Relaxed structures: Pm-3m VTc(100) on Pmmn Ag3Sn(100)

10 cells of VTc(100) on 3 of Ag3Sn(100), with [010] along [010]; the film is strained by +3.2% and +0.3% in the plane and −0.5% along its normal. The learned potential PET-MAD placed the film on the substrate, for up to three pairs of terminations. DFT then relaxed up to 6 Å on each side of the interface, with the rest of the substrate held and the rest of the film rigid, and the same atoms of each slab alone.

The interface (45 Ag, 15 Sn, 40 Tc and 40 V atoms), relaxed in r2SCAN+rVV10:
140
Lattice="0 6.0215 0 -15.4955 0 0 0 0 35.84" pbc="T T F"
Sn -14.597 0.003 6.857
Sn -9.432 0.003 6.857
Sn -4.267 0.003 6.857
Ag -12.048 1.488 7.113
Ag -6.883 1.488 7.113
Ag -1.718 1.488 7.113
Ag -14.592 3.01 7.098
Ag -9.427 3.01 7.098
Ag -4.262 3.01 7.098
Ag -12.048 4.535 7.114
Ag -6.883 4.535 7.114
Ag -1.718 4.535 7.114
Ag -11.184 0.001 9.461
Ag -6.019 0.001 9.461
Ag -0.854 0.001 9.461
Ag -13.785 1.463 9.454
Ag -8.62 1.463 9.454
Ag -3.455 1.463 9.454
Sn -11.222 3.013 9.473
Sn -6.057 3.013 9.473
Sn -0.892 3.013 9.473
Ag -13.788 4.561 9.454
Ag -8.623 4.561 9.454
Ag -3.458 4.561 9.454
Sn -14.627 0 11.862
Sn -9.462 0 11.862
Sn -4.296 0 11.862
Ag -12.071 1.506 11.862
Ag -6.905 1.506 11.862
Ag -1.74 1.506 11.862
Ag -14.601 3.011 11.862
Ag -9.436 3.011 11.862
Ag -4.271 3.011 11.862
Ag -12.071 4.516 11.862
Ag -6.905 4.516 11.862
Ag -1.74 4.516 11.862
Sn -0.741 3.002 14.042
Ag -0.729 6.012 14.12
Ag -6.206 0 14.189
Ag -3.724 1.48 14.151
Sn -6.151 3.011 14.232
Ag -3.725 4.547 14.155
Sn -11.124 3.006 14.285
Ag -11.17 6.017 14.325
Ag -13.673 1.489 14.491
Ag -13.672 4.516 14.49
Ag -8.608 1.464 14.67
Ag -8.607 4.549 14.677
Ag -1.92 1.54 16.094
Ag -1.919 4.455 16.094
Ag -4.14 2.998 16.709
Ag -15.247 2.996 16.765
Ag -12.559 2.997 16.785
Ag -12.699 6.008 16.849
Ag -9.727 2.997 16.896
Ag -6.909 2.993 16.857
Ag -6.828 6.005 16.904
Sn -9.761 6.008 17.107
Sn -3.962 6.007 17.099
Sn 0 6.008 17.215
Tc -11.299 1.534 18.921
Tc -8.191 1.525 18.934
Tc -1.99 1.526 18.879
Tc -5.22 1.574 18.925
Tc -5.22 4.417 18.926
Tc -11.299 4.458 18.921
Tc -8.191 4.466 18.934
Tc -1.989 4.464 18.879
Tc -14.222 1.593 18.952
Tc -14.223 4.399 18.952
V -9.731 2.994 20.242
V -3.554 2.994 20.229
V -0.433 2.994 20.248
V -9.744 6.005 20.211
V -6.655 6.005 20.246
V -3.537 6.005 20.155
V -0.45 6.005 20.173
V -12.77 2.995 20.35
V -6.686 2.995 20.322
V -12.821 6.005 20.264
Tc -14.389 1.488 21.813
Tc -11.282 1.488 21.819
Tc -8.184 1.487 21.816
Tc -5.085 1.488 21.803
Tc -1.989 1.487 21.783
Tc -14.389 4.501 21.813
Tc -11.282 4.501 21.819
Tc -8.184 4.501 21.816
Tc -5.085 4.5 21.803
Tc -1.989 4.502 21.782
V -9.733 2.994 23.23
V -6.632 2.994 23.25
V -3.533 2.994 23.216
V -0.447 2.994 23.223
V -12.839 6.005 23.232
V -9.733 6.005 23.212
V -6.629 6.005 23.224
V -3.537 6.005 23.191
V -0.442 6.005 23.195
V -12.839 2.994 23.26
Tc -14.384 1.489 24.766
Tc -11.285 1.489 24.766
Tc -8.186 1.489 24.766
Tc -5.087 1.489 24.766
Tc -1.988 1.489 24.766
Tc -14.384 4.5 24.766
Tc -11.285 4.5 24.766
Tc -8.186 4.5 24.766
Tc -5.087 4.5 24.766
Tc -1.988 4.5 24.766
V -12.835 2.997 26.187
V -9.736 2.997 26.187
V -6.636 2.997 26.187
V -3.537 2.997 26.187
V -0.438 2.997 26.187
V -12.835 6.008 26.187
V -9.736 6.008 26.187
V -6.636 6.008 26.187
V -3.537 6.008 26.187
V -0.438 6.008 26.187
Tc -14.384 1.492 27.782
Tc -11.285 1.492 27.782
Tc -8.186 1.492 27.782
Tc -5.087 1.492 27.782
Tc -1.988 1.492 27.782
Tc -14.384 4.503 27.782
Tc -11.285 4.503 27.782
Tc -8.186 4.503 27.782
Tc -5.087 4.503 27.782
Tc -1.988 4.503 27.782
V -12.831 2.997 29.019
V -9.732 2.997 29.019
V -6.632 2.997 29.019
V -3.533 2.997 29.019
V -0.434 2.997 29.019
V -12.831 6.008 29.019
V -9.732 6.008 29.019
V -6.632 6.008 29.019
V -3.533 6.008 29.019
V -0.434 6.008 29.019

The strained slab of Pm-3m VTc(100) alone (40 Tc and 40 V atoms), relaxed in r2SCAN+rVV10:
80
Lattice="0 6.0215 0 -15.4955 0 0 0 0 24" pbc="T T F"
Tc -14.355 1.489 6.99
Tc -11.262 1.479 6.991
Tc -8.17 1.464 6.991
Tc -5.067 1.486 6.989
Tc -1.963 1.484 6.99
Tc -14.396 4.498 6.99
Tc -11.29 4.489 6.991
Tc -8.172 4.475 6.991
Tc -5.08 4.495 6.99
Tc -1.992 4.494 6.99
V -12.828 2.988 8.234
V -9.729 2.989 8.233
V -6.631 2.987 8.234
V -3.531 2.987 8.234
V -0.431 2.986 8.234
V -12.827 5.998 8.233
V -9.729 5.998 8.232
V -6.63 5.998 8.233
V -3.531 5.998 8.233
V -0.431 5.998 8.233
Tc -14.377 1.481 9.831
Tc -11.277 1.481 9.831
Tc -8.179 1.48 9.831
Tc -5.079 1.481 9.831
Tc -1.98 1.481 9.831
Tc -14.377 4.492 9.831
Tc -11.277 4.492 9.831
Tc -8.178 4.491 9.831
Tc -5.079 4.491 9.831
Tc -1.98 4.492 9.831
V -12.827 2.986 11.228
V -9.728 2.985 11.228
V -6.629 2.985 11.228
V -3.53 2.985 11.228
V -0.431 2.985 11.228
V -12.828 5.996 11.228
V -9.728 5.995 11.228
V -6.629 5.996 11.228
V -3.53 5.996 11.228
V -0.431 5.996 11.228
Tc -14.377 1.479 12.779
Tc -11.278 1.479 12.779
Tc -8.179 1.479 12.779
Tc -5.08 1.479 12.779
Tc -1.981 1.479 12.779
Tc -14.377 4.49 12.779
Tc -11.278 4.49 12.779
Tc -8.179 4.49 12.779
Tc -5.08 4.49 12.779
Tc -1.981 4.49 12.779
V -12.827 2.986 14.2
V -9.728 2.986 14.2
V -6.629 2.986 14.2
V -3.53 2.986 14.2
V -0.431 2.986 14.2
V -12.827 5.997 14.2
V -9.728 5.997 14.2
V -6.629 5.997 14.2
V -3.53 5.997 14.2
V -0.431 5.997 14.2
Tc -14.377 1.481 15.795
Tc -11.278 1.481 15.795
Tc -8.179 1.481 15.795
Tc -5.08 1.481 15.795
Tc -1.98 1.481 15.795
Tc -14.377 4.492 15.795
Tc -11.278 4.492 15.795
Tc -8.179 4.492 15.795
Tc -5.08 4.492 15.795
Tc -1.98 4.492 15.795
V -12.823 2.986 17.032
V -9.724 2.986 17.032
V -6.625 2.986 17.032
V -3.526 2.986 17.032
V -0.427 2.986 17.032
V -12.823 5.997 17.032
V -9.724 5.997 17.032
V -6.625 5.997 17.032
V -3.526 5.997 17.032
V -0.427 5.997 17.032

The interface (45 Ag, 15 Sn, 40 Tc and 40 V atoms), relaxed in r2SCAN+rVV10:
140
Lattice="0 6.0215 0 -15.4955 0 0 0 0 35.84" pbc="T T F"
Sn -14.597 0.003 6.855
Sn -9.432 0.003 6.855
Sn -4.267 0.003 6.855
Ag -12.048 1.488 7.111
Ag -6.883 1.488 7.111
Ag -1.718 1.488 7.111
Ag -14.592 3.01 7.097
Ag -9.427 3.01 7.097
Ag -4.262 3.01 7.097
Ag -12.048 4.535 7.112
Ag -6.883 4.535 7.112
Ag -1.718 4.535 7.112
Ag -11.184 0.001 9.46
Ag -6.019 0.001 9.46
Ag -0.854 0.001 9.46
Ag -13.785 1.463 9.453
Ag -8.62 1.463 9.453
Ag -3.455 1.463 9.453
Sn -11.222 3.013 9.472
Sn -6.057 3.013 9.472
Sn -0.892 3.013 9.472
Ag -13.788 4.561 9.453
Ag -8.623 4.561 9.453
Ag -3.458 4.561 9.453
Sn -14.627 0 11.861
Sn -9.462 0 11.861
Sn -4.296 0 11.861
Ag -12.071 1.506 11.861
Ag -6.905 1.506 11.861
Ag -1.74 1.506 11.861
Ag -14.601 3.011 11.861
Ag -9.436 3.011 11.861
Ag -4.271 3.011 11.861
Ag -12.071 4.516 11.861
Ag -6.905 4.516 11.861
Ag -1.74 4.516 11.861
Sn -11.039 3.01 14.07
Ag -11.05 6.02 14.092
Ag -1.048 0 14.203
Ag -14.07 1.492 14.153
Ag -14.07 4.53 14.153
Ag -6.014 0 14.277
Sn -6.008 3.01 14.298
Sn -1.005 3.011 14.312
Ag -8.521 1.497 14.487
Ag -8.521 4.523 14.487
Ag -3.456 1.48 14.62
Ag -3.456 4.54 14.619
Ag -12.237 1.532 16.067
Ag -12.237 4.486 16.067
Ag -7.476 3.009 16.821
Ag -7.488 6.02 16.81
Ag -14.355 3.009 16.924
Ag -4.556 3.009 16.884
Sn -14.34 6.019 16.939
Ag -1.711 6.019 16.937
Ag -1.674 3.008 16.994
Sn -4.608 6.019 16.985
Ag -10.248 3.009 17.122
Sn -10.29 6.019 17.143
V -12.306 1.538 18.832
V -6.104 1.54 18.841
V -12.306 4.479 18.832
V -6.106 4.476 18.84
V -8.951 1.507 18.931
V -3.099 1.517 18.884
V -0.043 1.498 18.897
V -8.95 4.51 18.93
V -3.099 4.5 18.884
V -0.043 4.518 18.897
Tc -13.87 3.009 20.163
Tc -10.735 3.009 20.171
Tc -4.559 3.009 20.219
Tc -1.503 3.009 20.226
Tc -13.86 6.02 20.155
Tc -10.755 6.02 20.159
Tc -4.557 6.019 20.223
Tc -1.493 6.019 20.22
Tc -7.594 3.009 20.282
Tc -7.606 6.019 20.277
V -12.301 1.505 21.733
V -12.301 4.512 21.733
V -15.391 1.504 21.768
V -9.215 1.504 21.784
V -6.091 1.501 21.795
V -3.001 1.503 21.788
V -15.391 4.513 21.767
V -9.215 4.513 21.784
V -6.091 4.516 21.795
V -3.001 4.514 21.788
Tc -13.844 3.009 23.167
Tc -10.759 3.009 23.172
Tc -7.656 3.008 23.207
Tc -4.546 3.009 23.198
Tc -1.447 3.009 23.191
Tc -13.845 6.019 23.164
Tc -10.758 6.019 23.166
Tc -7.656 6.019 23.206
Tc -4.546 6.019 23.197
Tc -1.447 6.019 23.188
V -15.399 1.503 24.729
V -12.3 1.503 24.729
V -9.2 1.503 24.729
V -6.101 1.503 24.729
V -3.002 1.503 24.729
V -15.399 4.514 24.729
V -12.3 4.514 24.729
V -9.2 4.514 24.729
V -6.101 4.514 24.729
V -3.002 4.514 24.729
Tc -13.845 0.001 26.16
Tc -10.746 0.001 26.16
Tc -7.647 0.001 26.16
Tc -4.547 0.001 26.16
Tc -1.448 0.001 26.16
Tc -13.845 3.011 26.16
Tc -10.746 3.011 26.16
Tc -7.647 3.011 26.16
Tc -4.547 3.011 26.16
Tc -1.448 3.011 26.16
V -15.398 1.507 27.762
V -12.298 1.507 27.762
V -9.199 1.507 27.762
V -6.1 1.507 27.762
V -3.001 1.507 27.762
V -15.398 4.518 27.762
V -12.298 4.518 27.762
V -9.199 4.518 27.762
V -6.1 4.518 27.762
V -3.001 4.518 27.762
Tc -13.841 0.006 29.016
Tc -10.741 0.006 29.016
Tc -7.642 0.006 29.016
Tc -4.543 0.006 29.016
Tc -1.444 0.006 29.016
Tc -13.841 3.017 29.016
Tc -10.741 3.017 29.016
Tc -7.642 3.017 29.016
Tc -4.543 3.017 29.016
Tc -1.444 3.017 29.016

The strained slab of Pm-3m VTc(100) alone (40 Tc and 40 V atoms), relaxed in r2SCAN+rVV10:
80
Lattice="0 6.0215 0 -15.4955 0 0 0 0 24" pbc="T T F"
V -15.28 1.535 6.927
V -9.284 1.51 6.931
V -5.954 1.518 6.924
V -3.137 1.469 6.925
V -12.256 4.529 6.932
V -9.082 4.505 6.942
V -6.227 4.501 6.923
V -2.855 4.545 6.921
V -0.024 4.474 6.927
V -12.347 1.47 6.962
Tc -13.835 3.012 8.218
Tc -10.746 3.01 8.216
Tc -7.65 3.003 8.215
Tc -4.546 3.003 8.22
Tc -1.44 3.005 8.217
Tc -13.833 6.017 8.217
Tc -10.748 6.019 8.213
Tc -7.652 6.016 8.219
Tc -4.546 6.016 8.217
Tc -1.44 6.016 8.219
V -15.385 1.504 9.8
V -12.293 1.503 9.804
V -9.198 1.504 9.802
V -6.089 1.501 9.794
V -3.001 1.5 9.795
V -15.395 4.512 9.795
V -12.29 4.516 9.806
V -9.192 4.513 9.798
V -6.101 4.511 9.796
V -2.989 4.512 9.795
Tc -13.842 3.007 11.209
Tc -10.742 3.008 11.208
Tc -7.644 3.008 11.208
Tc -4.545 3.005 11.208
Tc -1.444 3.009 11.208
Tc -13.841 6.02 11.209
Tc -10.743 6.019 11.208
Tc -7.644 6.016 11.208
Tc -4.544 6.019 11.209
Tc -1.446 6.016 11.208
V -15.392 1.502 12.749
V -12.293 1.502 12.749
V -9.194 1.502 12.749
V -6.095 1.502 12.749
V -2.996 1.502 12.749
V -15.392 4.512 12.749
V -12.293 4.512 12.749
V -9.194 4.512 12.749
V -6.095 4.512 12.749
V -2.996 4.512 12.749
Tc -13.838 3.01 14.18
Tc -10.739 3.01 14.18
Tc -7.64 3.01 14.18
Tc -4.541 3.01 14.18
Tc -1.442 3.01 14.18
Tc -13.838 6.021 14.18
Tc -10.739 6.021 14.18
Tc -7.64 6.021 14.18
Tc -4.541 6.021 14.18
Tc -1.442 6.021 14.18
V -15.391 1.506 15.782
V -12.292 1.506 15.782
V -9.193 1.506 15.782
V -6.094 1.506 15.782
V -2.995 1.506 15.782
V -15.391 4.517 15.782
V -12.292 4.517 15.782
V -9.193 4.517 15.782
V -6.094 4.517 15.782
V -2.995 4.517 15.782
Tc -13.834 0.005 17.036
Tc -10.735 0.005 17.036
Tc -7.636 0.005 17.036
Tc -4.537 0.005 17.036
Tc -1.438 0.005 17.036
Tc -13.834 3.016 17.036
Tc -10.735 3.016 17.036
Tc -7.636 3.016 17.036
Tc -4.537 3.016 17.036
Tc -1.438 3.016 17.036
